Relaxed crystal structures

Tl2Cu2ZrTe4 (C222), relaxed in r2SCAN+rVV10:
{"group": "C222", "cell": {"a": 6.077, "b": 14.224, "c": 6.069}, "sites": [["Tl", "4k", 0.25, 0.25, 0.2264], ["Cu", "2a", 0, 0, 0], ["Cu", "2c", 0.5, 0, 0.5], ["Zr", "2b", 0, 0.5, 0], ["Te", "8l", 0.2373, 0.1077, 0.7366]]}

Tl2Cu2ZrTe4 (C2/m), relaxed in r2SCAN+rVV10:
{"group": "C2/m", "cell": {"a": 15.22, "b": 4.12, "c": 8.325, "beta": 109.4}, "sites": [["Tl", "4i", 0.8651, 0, 0.435], ["Cu", "4i", 0.6886, 0, 0.992], ["Zr", "2a", 0, 0, 0], ["Te", "4i", 0.5205, 0, 0.7672], ["Te", "4i", 0.1999, 0, 0.194]]}

Tl2Cu2ZrTe4 (C2/m), relaxed in r2SCANh:
{"group": "C2/m", "cell": {"a": 15.353, "b": 4.175, "c": 8.394, "beta": 109.54}, "sites": [["Tl", "4i", 0.8628, 0, 0.428], ["Cu", "4i", 0.6883, 0, 0.9916], ["Zr", "2a", 0, 0, 0], ["Te", "4i", 0.5195, 0, 0.7705], ["Te", "4i", 0.199, 0, 0.1904]]}

Cu2SiTe3 (Cc), relaxed in r2SCANh:
{"group": "Cc", "cell": {"a": 7.222, "b": 12.603, "c": 7.224, "beta": 108.78}, "sites": [["Cu", "4a", 0, 0.0856, 0], ["Cu", "4a", 0.0134, 0.2531, 0.5043], ["Si", "4a", 0.0234, 0.4154, 0.0204], ["Te", "4a", 0.3828, 0.0828, 0.1369], ["Te", "4a", 0.3871, 0.2462, 0.6315], ["Te", "4a", 0.3892, 0.4154, 0.1253]]}
